Relaxed structures from a DFT study of a Si dangling bond (backed by one Ge, one O and one Si) near the interface of SiO2 on Si0.5Ge0.5(001) strained to Si

They can include metastable forms and reference structures, such as a clean host or a free molecule. Learned potentials proposed many of the starting structures, and made any amorphous part.

A reaction's end (Ge44H6O69Si89, charge +1, net moment 1 μB), relaxed in HSE06:
208
Lattice="10.8886 0 0 0 10.8886 0 0.5626 0.159 30.5215" pbc="T T T"
O 2.869 8.151 0.157
O 8.376 2.666 0.276
Si 4.404 4.153 0.617
Si 1.699 7.074 0.586
Si 3.942 9.311 0.629
Si 1.321 1.211 0.695
Si 9.144 9.1 0.738
Si 7.284 1.534 0.76
Si 9.45 3.777 0.845
Si 7.511 7.338 0.767
Si 2.815 5.396 1.876
Ge 5.629 8.217 1.946
Ge 5.713 2.79 2.044
Si 8.315 5.488 2.01
Ge 0.138 8.223 1.964
Si 2.808 10.859 2.01
Si 8.285 10.812 2.119
Ge 0.123 2.621 2.168
Ge 4.212 6.762 3.308
Ge 4.215 1.38 3.353
Si 1.544 4.076 3.386
Ge 9.717 6.787 3.43
Si 1.491 9.538 3.428
Ge 9.629 1.261 3.549
Si 7.017 4.148 3.465
Si 6.885 9.545 3.479
Si 2.89 2.759 4.794
Ge 5.561 5.429 4.837
Si 2.88 8.168 4.753
Si 8.309 8.187 4.8
Si 8.322 2.759 4.857
Ge 0.18 5.386 4.85
Ge 0.148 10.799 4.933
Ge 5.534 10.893 4.868
Ge 1.55 1.374 6.221
Ge 6.965 1.385 6.242
Si 4.196 4.08 6.232
Si 9.667 4.062 6.249
Ge 1.573 6.805 6.213
Ge 6.978 6.817 6.222
Si 4.159 9.508 6.214
Si 9.611 9.481 6.271
Si 8.308 5.402 7.626
Ge 0.152 8.161 7.645
Ge 5.576 8.208 7.639
Si 2.845 10.847 7.636
Ge 0.158 2.736 7.671
Ge 5.587 2.769 7.66
Si 2.875 5.415 7.653
Si 8.291 10.861 7.653
Ge 4.183 1.357 9.014
Ge 9.651 6.763 9.032
Si 1.513 9.522 9.043
Ge 9.634 1.347 9.067
Si 1.55 4.075 9.051
Si 6.988 4.091 9.055
Ge 4.205 6.806 9.062
Si 6.949 9.544 9.051
Si 8.299 8.166 10.401
Si 2.888 2.742 10.455
Si 8.303 2.752 10.482
Ge 5.609 5.415 10.479
Ge 11.039 5.381 10.462
Si 2.852 8.207 10.462
Ge 11.028 10.838 10.482
Ge 5.555 10.89 10.457
Si 9.596 9.478 11.816
Ge 1.564 1.352 11.854
Ge 6.912 1.403 11.882
Si 4.223 4.07 11.865
Si 9.662 4.066 11.882
Ge 1.542 6.777 11.854
Ge 7.008 6.813 11.873
Si 4.166 9.573 11.855
Ge 10.956 8.117 13.22
Ge 5.581 8.244 13.205
Si 8.22 10.798 13.177
Ge 11.068 2.724 13.267
Si 2.917 5.41 13.261
Si 8.343 5.414 13.293
Si 2.867 10.886 13.332
Ge 5.556 2.794 13.384
Ge 9.604 1.245 14.5
Si 1.593 4.072 14.647
Ge 4.268 6.848 14.631
Si 1.462 9.444 14.56
Si 7.018 4.151 14.744
Si 6.912 9.538 14.672
Ge 4.168 1.391 14.831
Ge 9.637 6.778 14.766
Si 10.934 10.72 15.864
Si 8.373 2.657 15.958
Si 2.804 8.166 15.973
Ge 11.132 5.381 16.083
Ge 5.821 5.716 16.127
Si 8.252 8.231 16.084
Si 3.014 2.994 16.223
Ge 5.617 10.881 16.183
O 1.071 0.884 16.578
Si 10.077 3.607 17.232
Si 7.319 1.167 17.418
Si 4.232 4.597 17.357
Si 1.831 6.574 17.393
Si 3.98 9.596 17.366
Si 9.433 9.747 17.362
Si 0.797 2.001 17.72
O 2.288 2.654 17.701
Ge 6.946 7.18 17.79
O 3.07 5.631 17.897
O 8.414 10.928 17.895
H 3.061 10.555 18.038
O 5.026 3.967 18.625
H 9.636 4.018 18.575
O 6.817 2.016 18.711
O 1.106 7.2 18.702
O 9.997 8.944 18.671
Si 5.338 8.557 18.908
O 11.208 1.218 19.045
Si 6.33 3.403 19.387
O 7.552 4.476 19.418
Si 10.642 7.667 19.442
O 9.602 6.413 19.471
Si 8.026 6.02 19.668
O 5.932 9.855 19.732
O 4.767 7.53 20.053
Si 10.936 1.249 20.636
O 5.855 3.105 20.881
O 11.059 8.155 20.92
O 9.35 1.194 21.007
O 0.689 2.619 21.16
O 7.76 6.318 21.248
Si 5.651 10.414 21.234
O 0.718 10.789 21.244
O 4.66 0.793 21.294
O 3.271 2.977 21.52
Si 4.725 2.346 21.744
Si 4.582 7.676 21.663
O 7.057 10.895 21.833
O 1.606 4.975 21.914
Si 10.949 9.451 21.88
O 3.06 7.272 22.011
Si 8.609 0.258 22.116
Si 1.795 3.356 22.067
O 4.949 9.206 22.061
O 9.37 9.721 22.127
O 5.551 6.69 22.485
Si 7.04 6.113 22.692
Si 2.344 6.081 22.834
O 6.997 4.557 23.15
O 5.227 2.529 23.271
O 0.796 9.168 23.277
O 8.745 0.956 23.556
O 1.525 2.823 23.563
O 3.485 5.255 23.627
O 1.352 6.703 23.937
O 7.748 6.959 23.875
Si 6.217 3.5 24.107
H 1.968 3.23 24.31
Si 0.684 8.076 24.456
O 10.044 7.764 24.784
Si 8.103 1.21 25.005
O 7.22 2.563 24.952
O 5.345 4.351 25.173
Si 3.932 5.117 25.159
Si 8.609 7.226 25.215
O 7.203 10.81 25.439
O 2.756 4.21 25.82
O 4.063 6.566 25.842
O 1.393 8.64 25.774
O 9.335 1.446 26.025
O 8.756 5.825 26.032
O 7.965 8.368 26.175
O 5.451 8.829 26.213
Si 6.893 9.556 26.422
H 2.844 10.623 26.384
O 0.786 2.672 26.669
Si 4.56 7.664 26.918
Si 2.165 9.446 26.935
Si 10.178 2.233 27.142
Si 2.057 3.557 27.116
O 9.395 3.616 27.496
Si 9.001 5.193 27.497
O 3.269 8.407 27.555
O 3.155 2.624 27.841
O 5.328 4.161 27.93
O 6.919 10.171 27.93
O 5.429 6.844 28.026
O 1.643 4.756 28.106
O 1.106 9.944 28.061
O 10.213 6.033 28.205
O 5.408 1.466 28.28
O 7.634 5.366 28.34
O 10.367 1.179 28.37
Si 4.598 2.838 28.523
Si 6.051 5.462 28.593
Si 6.178 0.234 29.001
Si 0.605 5.527 29.059
Si 11.03 10.757 29.064
O 9.92 9.741 29.689
O 1.433 6.71 29.79
O 5.118 10.224 29.839
H 7.78 7.249 29.863
O 7.268 0.905 29.984
O 4.425 3.156 30.107
O 10.923 4.484 30.143
H 2.488 2.25 30.223
O 5.779 5.394 30.202
O 0.95 0.318 30.389

A reaction's end (Ge44H6O69Si89, charge +1, net moment 1 μB), relaxed in HSE06:
208
Lattice="10.8886 0 0 0 10.8886 0 0.5626 0.159 30.5215" pbc="T T T"
O 2.93 7.986 0.079
O 8.391 2.637 0.261
Si 4.304 4.12 0.642
Si 1.699 7.011 0.591
Si 3.967 9.159 0.573
Si 7.616 7.394 0.742
Si 7.297 1.512 0.76
Si 9.466 3.755 0.808
Si 9.278 9.186 0.795
Si 0.881 0.762 0.97
Si 2.809 5.389 1.93
Ge 5.687 8.195 1.939
Si 2.629 10.551 1.925
Ge 5.778 2.857 2.008
Si 8.385 5.51 1.975
Ge 0.224 8.224 2.01
Ge 0.15 2.649 2.157
Si 8.322 10.842 2.151
H 3.644 0.819 2.348
Ge 4.249 6.758 3.328
Si 1.569 4.066 3.429
Si 7.079 4.2 3.469
Ge 9.765 6.774 3.453
Si 6.926 9.536 3.483
Ge 9.649 1.301 3.581
Ge 4.492 1.592 3.62
Si 1.514 9.456 3.609
Ge 5.594 5.429 4.85
Si 2.945 8.109 4.842
Si 8.342 8.176 4.805
Si 2.885 2.791 4.885
Si 8.34 2.783 4.877
Ge 0.199 5.368 4.888
Ge 0.144 10.823 4.97
Ge 5.615 10.823 4.954
Ge 7.008 6.819 6.247
Ge 1.567 1.359 6.283
Ge 7.015 1.399 6.295
Si 4.238 4.101 6.292
Si 9.68 4.061 6.297
Ge 1.599 6.769 6.276
Si 4.181 9.487 6.291
Si 9.626 9.473 6.3
Ge 0.176 2.737 7.704
Ge 5.611 2.762 7.695
Si 2.902 5.407 7.709
Si 8.325 5.404 7.651
Ge 0.172 8.157 7.663
Ge 5.619 8.197 7.679
Si 2.865 10.839 7.678
Si 8.326 10.854 7.686
Ge 9.662 1.34 9.107
Ge 4.204 1.351 9.053
Si 1.571 4.064 9.096
Si 7.011 4.091 9.088
Ge 4.235 6.805 9.107
Ge 9.671 6.762 9.06
Si 1.528 9.512 9.078
Si 6.977 9.546 9.09
Si 8.322 8.164 10.421
Si 2.906 2.732 10.481
Si 8.324 2.749 10.499
Ge 5.63 5.407 10.505
Ge 11.054 5.378 10.479
Si 2.873 8.203 10.483
Ge 11.049 10.83 10.508
Ge 5.575 10.885 10.479
Si 9.612 9.473 11.84
Ge 1.583 1.345 11.883
Ge 6.931 1.402 11.902
Si 4.239 4.063 11.89
Si 9.68 4.062 11.904
Ge 1.558 6.773 11.873
Ge 7.029 6.811 11.893
Si 4.183 9.569 11.88
Ge 10.969 8.109 13.228
Ge 5.597 8.238 13.214
Si 8.232 10.793 13.187
Ge 11.083 2.72 13.278
Si 2.928 5.403 13.271
Si 8.359 5.408 13.304
Si 2.883 10.879 13.348
Ge 5.573 2.789 13.396
Ge 9.614 1.241 14.508
Ge 4.28 6.842 14.636
Si 1.47 9.436 14.568
Si 1.605 4.068 14.661
Si 6.923 9.534 14.681
Ge 4.184 1.389 14.843
Si 7.032 4.146 14.755
Ge 9.65 6.774 14.777
Si 10.945 10.716 15.864
Si 8.384 2.651 15.963
Si 2.808 8.154 15.97
Ge 11.141 5.376 16.091
Ge 5.831 5.71 16.129
Si 8.266 8.23 16.086
Si 3.027 2.988 16.228
Ge 5.627 10.875 16.188
O 1.09 0.887 16.561
Si 10.086 3.602 17.238
Si 7.328 1.16 17.42
Si 4.242 4.594 17.359
Si 1.839 6.567 17.397
Si 3.976 9.591 17.354
Si 9.445 9.747 17.363
Si 0.809 1.996 17.709
O 2.3 2.646 17.708
Ge 6.95 7.18 17.785
O 3.08 5.628 17.904
O 8.423 10.922 17.901
H 3.06 10.545 18.034
O 5.037 3.966 18.627
H 9.647 4.004 18.585
O 6.83 2.014 18.713
O 1.113 7.191 18.707
O 10.004 8.939 18.671
Si 5.327 8.546 18.888
O 11.211 1.193 19.021
Si 6.339 3.4 19.385
O 7.558 4.476 19.432
Si 10.644 7.658 19.437
O 9.602 6.407 19.474
Si 8.023 6.025 19.665
O 5.901 9.855 19.711
O 4.757 7.522 20.038
Si 10.913 1.239 20.604
O 5.856 3.093 20.877
O 11.052 8.147 20.918
O 9.323 1.181 20.956
O 0.651 2.617 21.129
O 7.744 6.344 21.242
Si 5.614 10.413 21.208
O 0.694 10.79 21.234
O 4.629 0.795 21.284
O 3.246 2.978 21.447
Si 4.555 7.678 21.642
Si 4.695 2.353 21.713
O 1.595 4.969 21.848
O 7.025 10.887 21.798
Si 10.922 9.451 21.861
Si 1.776 3.352 22.011
O 3.032 7.274 21.985
O 4.91 9.211 22.039
Si 8.576 0.253 22.065
O 9.34 9.718 22.095
O 5.523 6.704 22.48
Si 7.016 6.135 22.679
Si 2.307 6.074 22.783
O 6.969 4.577 23.13
O 5.152 2.574 23.251
O 0.754 9.174 23.267
O 8.692 0.966 23.499
O 1.526 2.829 23.514
O 3.441 5.266 23.609
O 1.27 6.673 23.855
O 7.717 6.981 23.871
Si 6.166 3.529 24.076
H 1.998 3.222 24.252
Si 0.651 8.05 24.412
O 10.02 7.765 24.797
Si 8.044 1.224 24.94
O 7.155 2.569 24.906
Si 3.898 5.13 25.137
O 5.325 4.391 25.158
Si 8.572 7.255 25.213
O 7.148 10.827 25.401
O 1.431 8.564 25.708
O 2.751 4.191 25.799
O 4.012 6.577 25.831
O 9.286 1.493 25.93
O 8.684 5.867 26.054
O 7.949 8.415 26.166
O 5.433 8.816 26.223
H 2.873 10.585 26.242
Si 6.857 9.584 26.401
O 0.712 2.728 26.607
Si 2.17 9.441 26.831
Si 4.523 7.659 26.916
Si 10.104 2.279 27.057
Si 1.99 3.586 27.08
O 9.314 3.64 27.455
Si 8.914 5.21 27.507
O 3.244 8.432 27.545
O 3.019 2.627 27.873
O 1.061 9.991 27.879
O 6.879 10.229 27.901
O 5.21 4.117 27.988
O 1.575 4.833 28.014
O 5.352 6.813 28.036
O 10.258 1.197 28.257
O 7.539 5.337 28.346
O 10.113 6.037 28.259
O 5.281 1.455 28.377
Si 4.442 2.816 28.593
Si 5.956 5.424 28.608
Si 11.143 10.908 28.919
Si 6.131 0.234 29.013
Si 0.549 5.521 29.039
O 1.363 6.677 29.832
H 7.847 7.292 29.846
O 10.2 9.941 29.821
O 5.117 10.155 29.836
O 1.34 0.775 29.876
O 7.225 0.892 30.004
O 10.936 4.402 30.081
O 4.204 3.136 30.178
O 5.692 5.344 30.217

A reaction's end (Ge44H6O69Si89, charge +1, net moment 1 μB), relaxed in r2SCAN:
208
Lattice="10.8886 0 0 0 10.8886 0 0.5626 0.159 30.5215" pbc="T T T"
O 2.922 7.975 0.059
O 8.394 2.626 0.24
Si 4.294 4.12 0.645
Si 1.688 7.007 0.584
Si 3.959 9.153 0.553
Si 7.607 7.401 0.72
Si 7.295 1.508 0.752
Si 9.466 3.753 0.784
Si 9.277 9.186 0.789
Si 0.934 0.821 0.944
Si 2.799 5.387 1.93
Si 8.381 5.511 1.95
Ge 5.681 8.201 1.929
Si 2.623 10.55 1.906
Ge 5.777 2.857 1.998
Ge 0.217 8.216 2.007
Si 8.318 10.841 2.149
Ge 0.144 2.66 2.152
H 3.677 0.764 2.388
Ge 4.247 6.76 3.321
Si 1.562 4.067 3.433
Ge 9.756 6.767 3.445
Si 7.08 4.201 3.457
Si 6.918 9.537 3.482
Ge 9.65 1.299 3.575
Ge 4.505 1.598 3.62
Si 1.508 9.457 3.594
Ge 5.596 5.43 4.843
Si 2.943 8.115 4.836
Si 8.338 8.174 4.804
Si 2.889 2.788 4.881
Si 8.343 2.784 4.872
Ge 0.193 5.372 4.889
Ge 0.147 10.824 4.965
Ge 5.62 10.833 4.958
Ge 7.005 6.818 6.245
Ge 1.569 1.359 6.28
Ge 7.023 1.403 6.299
Si 4.24 4.102 6.29
Si 9.681 4.062 6.298
Ge 1.597 6.774 6.272
Si 4.184 9.49 6.288
Si 9.629 9.474 6.297
Ge 0.179 2.736 7.703
Ge 5.612 2.762 7.696
Si 2.902 5.41 7.707
Si 8.322 5.406 7.654
Ge 0.172 8.159 7.666
Ge 5.618 8.197 7.679
Si 2.865 10.841 7.68
Si 8.331 10.855 7.689
Ge 9.666 1.339 9.11
Ge 4.204 1.352 9.054
Si 1.57 4.065 9.097
Si 7.009 4.092 9.094
Ge 4.235 6.805 9.107
Ge 9.671 6.762 9.062
Si 1.528 9.513 9.083
Si 6.976 9.546 9.091
Si 8.323 8.163 10.426
Si 2.907 2.732 10.485
Si 8.327 2.748 10.503
Ge 5.628 5.408 10.511
Ge 11.053 5.376 10.482
Si 2.876 8.202 10.487
Ge 11.05 10.832 10.516
Ge 5.574 10.884 10.481
Si 9.613 9.473 11.848
Ge 1.583 1.348 11.891
Ge 6.931 1.401 11.902
Si 4.24 4.063 11.899
Si 9.683 4.061 11.913
Ge 1.558 6.771 11.874
Ge 7.029 6.811 11.9
Si 4.188 9.567 11.888
Ge 10.971 8.104 13.232
Ge 5.602 8.238 13.226
Si 8.231 10.798 13.195
Ge 11.085 2.72 13.292
Si 2.925 5.404 13.28
Si 8.36 5.409 13.314
Ge 5.579 2.788 13.401
Si 2.884 10.88 13.354
Ge 9.611 1.242 14.52
Ge 4.283 6.841 14.644
Si 1.468 9.432 14.57
Si 1.606 4.07 14.679
Si 6.927 9.536 14.694
Ge 4.191 1.39 14.848
Si 7.035 4.144 14.768
Ge 9.657 6.772 14.787
Si 10.948 10.716 15.87
Si 8.388 2.652 15.986
Si 2.807 8.154 15.975
Ge 11.14 5.376 16.116
Ge 5.831 5.707 16.139
Si 8.282 8.235 16.097
Si 3.04 2.989 16.24
Ge 5.628 10.878 16.2
O 1.103 0.901 16.539
Si 10.093 3.598 17.268
Si 7.328 1.158 17.44
Si 4.248 4.596 17.378
Si 1.842 6.572 17.413
Si 3.972 9.594 17.359
Si 9.458 9.752 17.387
Si 0.822 1.988 17.712
O 2.316 2.639 17.725
Ge 6.956 7.184 17.785
O 3.083 5.629 17.924
O 8.424 10.921 17.928
H 3.055 10.546 18.046
H 9.666 3.982 18.625
O 6.828 2.005 18.74
O 5.035 3.968 18.654
O 1.127 7.202 18.731
O 10.014 8.954 18.706
Si 5.331 8.546 18.884
O 11.226 1.147 19.007
Si 6.346 3.401 19.403
O 7.566 4.477 19.434
O 9.609 6.405 19.473
Si 10.651 7.659 19.458
Si 8.025 6.031 19.662
O 5.907 9.858 19.709
O 4.759 7.516 20.034
Si 10.924 1.218 20.592
O 9.33 1.165 20.936
O 5.878 3.101 20.902
O 11.049 8.127 20.951
O 0.666 2.604 21.098
O 7.739 6.359 21.24
Si 5.617 10.415 21.209
O 0.704 10.775 21.243
O 4.635 0.802 21.288
O 3.259 2.99 21.44
Si 4.549 7.676 21.638
Si 4.705 2.36 21.724
O 1.588 4.967 21.831
O 7.028 10.886 21.804
Si 10.927 9.442 21.885
Si 1.778 3.349 21.993
O 3.021 7.277 21.98
O 4.909 9.209 22.037
Si 8.581 0.257 22.064
O 9.345 9.72 22.124
O 5.507 6.691 22.479
Si 7.009 6.139 22.676
Si 2.304 6.066 22.775
O 6.982 4.578 23.128
O 5.15 2.581 23.269
O 0.765 9.168 23.291
O 8.694 1.004 23.484
O 1.521 2.82 23.496
O 3.443 5.255 23.594
O 1.271 6.654 23.86
O 7.699 6.998 23.868
Si 6.174 3.541 24.085
H 2.004 3.203 24.234
Si 0.652 8.03 24.425
O 10.016 7.744 24.796
Si 8.044 1.231 24.932
O 7.158 2.582 24.927
Si 3.897 5.137 25.128
O 5.34 4.424 25.16
Si 8.559 7.252 25.211
O 7.146 10.823 25.367
O 1.426 8.528 25.733
O 2.762 4.176 25.786
O 3.984 6.588 25.825
O 9.286 1.476 25.931
O 8.652 5.858 26.048
O 7.951 8.418 26.17
O 5.429 8.819 26.198
H 2.859 10.575 26.209
Si 6.854 9.588 26.382
O 0.703 2.733 26.593
Si 2.168 9.441 26.829
Si 4.519 7.667 26.906
Si 10.097 2.279 27.054
Si 1.984 3.589 27.067
O 9.299 3.637 27.45
Si 8.896 5.207 27.504
O 3.254 8.45 27.556
O 2.998 2.624 27.876
O 1.063 10.008 27.873
O 6.88 10.242 27.878
O 5.184 4.125 27.982
O 1.573 4.854 27.983
O 5.356 6.822 28.024
O 10.098 6.04 28.25
O 10.251 1.21 28.267
O 5.272 1.458 28.369
O 7.527 5.325 28.355
Si 4.426 2.817 28.591
Si 5.942 5.427 28.606
Si 11.151 10.927 28.918
Si 6.124 0.233 28.999
Si 0.541 5.522 29.02
O 1.345 6.681 29.823
H 7.826 7.311 29.822
O 10.215 9.956 29.825
O 5.11 10.139 29.806
O 1.36 0.808 29.854
O 7.221 0.882 29.997
O 10.941 4.377 30.047
O 4.192 3.132 30.18
O 5.671 5.353 30.216

A reaction's end (Ge44H6O69Si89, charge +1, net moment 1 μB), relaxed in r2SCAN:
208
Lattice="10.8886 0 0 0 10.8886 0 0.5626 0.159 30.5215" pbc="T T T"
O 2.865 8.078 0.095
O 8.367 2.646 0.25
Si 4.149 8.996 0.436
Si 4.329 4.131 0.64
Si 1.661 7.03 0.594
Si 1.441 1.324 0.682
Si 7.604 7.32 0.721
Si 9.194 9.136 0.75
Si 7.264 1.527 0.751
Si 9.459 3.752 0.806
H 3.576 10.091 1.458
Si 2.777 5.381 1.903
Ge 5.705 2.804 2.026
Si 8.358 5.472 1.982
Ge 5.72 8.099 1.967
Ge 0.162 8.236 1.975
Si 8.276 10.823 2.113
Ge 0.136 2.642 2.155
Si 2.636 0.185 2.295
Ge 4.193 6.739 3.33
Si 1.52 4.089 3.434
Ge 9.716 6.796 3.436
Ge 9.631 1.262 3.543
Ge 4.253 1.468 3.459
Si 7.021 4.162 3.454
Si 1.45 9.501 3.53
Si 6.873 9.568 3.48
Si 8.326 2.77 4.841
Ge 5.566 5.422 4.846
Si 2.898 8.161 4.791
Si 8.294 8.194 4.797
Si 2.874 2.808 4.86
Ge 0.159 5.407 4.88
Ge 5.535 10.892 4.904
Ge 0.114 10.822 4.973
Ge 1.573 6.806 6.248
Ge 6.973 6.826 6.236
Ge 1.542 1.386 6.258
Ge 6.982 1.399 6.257
Si 4.203 4.106 6.286
Si 9.653 4.065 6.272
Si 4.159 9.511 6.256
Si 9.59 9.479 6.3
Si 8.297 5.409 7.635
Ge 0.15 2.748 7.69
Ge 5.595 2.769 7.676
Si 2.874 5.431 7.688
Ge 0.147 8.171 7.66
Ge 5.582 8.211 7.659
Si 2.837 10.856 7.655
Si 8.287 10.87 7.672
Ge 4.184 1.359 9.035
Ge 9.649 6.764 9.048
Ge 9.633 1.351 9.092
Si 1.544 4.081 9.079
Si 6.985 4.1 9.08
Ge 4.207 6.819 9.094
Si 1.506 9.532 9.069
Si 6.946 9.552 9.078
Si 8.301 8.171 10.411
Si 2.888 2.745 10.466
Si 8.304 2.76 10.493
Ge 5.604 5.42 10.496
Ge 11.032 5.385 10.476
Si 2.852 8.217 10.476
Ge 11.024 10.847 10.501
Ge 5.549 10.894 10.471
Si 9.595 9.481 11.835
Ge 1.563 1.361 11.876
Ge 6.911 1.409 11.893
Si 4.22 4.073 11.887
Si 9.663 4.069 11.905
Ge 1.539 6.783 11.864
Ge 7.01 6.819 11.888
Si 4.167 9.577 11.88
Ge 10.957 8.117 13.226
Ge 5.586 8.248 13.217
Si 8.215 10.807 13.186
Ge 11.07 2.73 13.284
Si 2.909 5.416 13.272
Si 8.342 5.419 13.306
Si 2.865 10.893 13.345
Ge 5.561 2.798 13.393
Ge 9.6 1.248 14.513
Ge 4.271 6.85 14.639
Si 1.458 9.442 14.568
Si 1.593 4.079 14.672
Si 6.914 9.543 14.688
Ge 4.174 1.398 14.842
Si 7.021 4.151 14.76
Ge 9.644 6.78 14.779
Si 10.936 10.724 15.868
Si 8.376 2.66 15.979
Si 2.804 8.168 15.977
Ge 11.129 5.385 16.111
Ge 5.819 5.714 16.136
Si 8.272 8.244 16.092
Si 3.027 2.998 16.234
Ge 5.617 10.888 16.195
O 1.089 0.904 16.547
Si 10.082 3.604 17.262
Si 7.318 1.167 17.434
Si 4.238 4.603 17.375
Si 1.835 6.582 17.407
Si 3.974 9.603 17.372
Si 9.447 9.759 17.385
Si 0.811 1.995 17.715
O 2.304 2.649 17.721
Ge 6.951 7.19 17.782
O 3.073 5.636 17.921
O 8.414 10.93 17.926
H 3.055 10.556 18.055
H 9.655 3.989 18.619
O 6.816 2.01 18.737
O 5.021 3.973 18.655
O 1.123 7.215 18.724
O 10.004 8.963 18.708
Si 5.343 8.558 18.898
O 11.226 1.162 19.02
Si 6.335 3.407 19.399
O 7.557 4.482 19.425
O 9.609 6.41 19.465
Si 10.647 7.667 19.454
Si 8.026 6.033 19.653
O 5.941 9.854 19.735
O 4.77 7.525 20.047
Si 10.94 1.221 20.608
O 5.876 3.109 20.904
O 11.052 8.129 20.95
O 9.349 1.169 20.968
O 0.688 2.604 21.118
O 7.755 6.348 21.238
Si 5.652 10.411 21.236
O 4.662 0.793 21.306
O 0.719 10.773 21.252
O 3.276 2.976 21.497
Si 4.729 2.35 21.746
Si 4.575 7.671 21.653
O 7.054 10.897 21.848
O 1.606 4.967 21.867
Si 10.947 9.438 21.894
Si 1.79 3.346 22.026
O 3.049 7.273 22.005
Si 8.611 0.261 22.101
O 4.949 9.199 22.063
O 9.368 9.719 22.151
O 5.529 6.67 22.483
Si 7.032 6.12 22.675
Si 2.336 6.062 22.804
O 7.019 4.56 23.133
O 5.208 2.553 23.285
O 0.795 9.154 23.295
O 8.759 1.001 23.526
O 1.509 2.821 23.528
O 3.476 5.233 23.607
O 1.332 6.66 23.913
O 7.721 6.979 23.867
Si 6.223 3.521 24.098
H 1.999 3.197 24.265
Si 0.678 8.034 24.446
O 10.039 7.724 24.787
Si 8.092 1.217 24.969
O 7.217 2.576 24.953
Si 3.936 5.118 25.138
O 5.378 4.404 25.167
Si 8.587 7.224 25.206
O 7.177 10.803 25.353
O 2.8 4.167 25.811
O 4.022 6.574 25.827
O 1.403 8.565 25.773
O 9.3 1.417 26.028
O 8.688 5.826 26.039
O 7.971 8.387 26.166
O 5.449 8.822 26.197
H 2.85 10.59 26.281
Si 6.887 9.57 26.367
O 0.731 2.718 26.592
Si 4.544 7.664 26.9
Si 2.171 9.439 26.885
Si 10.146 2.251 27.11
Si 2.006 3.578 27.08
O 9.342 3.615 27.48
Si 8.929 5.186 27.501
O 3.276 8.432 27.559
O 3.016 2.61 27.898
O 6.931 10.237 27.858
O 5.208 4.137 27.951
O 1.585 4.829 28.008
O 5.39 6.835 28.027
O 1.107 9.981 27.984
O 10.121 6.037 28.239
O 5.295 1.449 28.317
O 7.553 5.312 28.341
O 10.386 1.235 28.36
Si 4.471 2.82 28.561
Si 5.97 5.43 28.594
Si 6.164 0.241 28.954
Si 0.553 5.523 29.03
Si 11.117 10.838 29.025
O 10.041 9.852 29.74
O 5.143 10.116 29.744
O 1.367 6.696 29.802
H 7.784 7.268 29.828
O 7.222 0.903 29.972
O 4.276 3.141 30.146
O 10.934 4.406 30.076
O 1.197 0.464 30.222
O 5.693 5.372 30.204
